Relaxed crystal structures

SrB4 (P4/mbm), no spin, relaxed in r2SCAN+rVV10:
{"group": "P4/mbm", "cell": {"a": 7.303, "c": 4.228}, "sites": [["Sr", "4g", 0.1874, 0.6874, 0], ["B", "4e", 0, 0, 0.2104], ["B", "4h", 0.4154, 0.9154, 0.5], ["B", "8j", 0.0354, 0.1724, 0.5]]}

ZrB4 (P4/mbm), no spin, relaxed in r2SCAN+rVV10:
{"group": "P4/mbm", "cell": {"a": 6.903, "c": 3.915}, "sites": [["Zr", "4g", 0.1773, 0.6773, 0], ["B", "4e", 0, 0, 0.2006], ["B", "4h", 0.414, 0.914, 0.5], ["B", "8j", 0.037, 0.1792, 0.5]]}

PaB4 (P4/mbm), no spin, relaxed in r2SCAN+rVV10:
{"group": "P4/mbm", "cell": {"a": 7.089, "c": 3.999}, "sites": [["Pa", "4g", 0.1895, 0.6895, 0], ["B", "4e", 0, 0, 0.1993], ["B", "4h", 0.412, 0.912, 0.5], ["B", "8j", 0.0384, 0.1779, 0.5]]}

LuB4 (P4/mbm), no spin, relaxed in r2SCAN+rVV10:
{"group": "P4/mbm", "cell": {"a": 7.006, "c": 3.953}, "sites": [["Lu", "4g", 0.1802, 0.6802, 0], ["B", "4e", 0, 0, 0.2021], ["B", "4h", 0.4133, 0.9133, 0.5], ["B", "8j", 0.0386, 0.177, 0.5]]}

ScB4 (P4/mbm), relaxed in LDA:
{"group": "P4/mbm", "cell": {"a": 6.846, "c": 3.845}, "sites": [["Sc", "4g", 0.1806, 0.6806, 0], ["B", "4e", 0, 0, 0.2025], ["B", "4h", 0.4145, 0.9145, 0.5], ["B", "8j", 0.0379, 0.1787, 0.5]]}
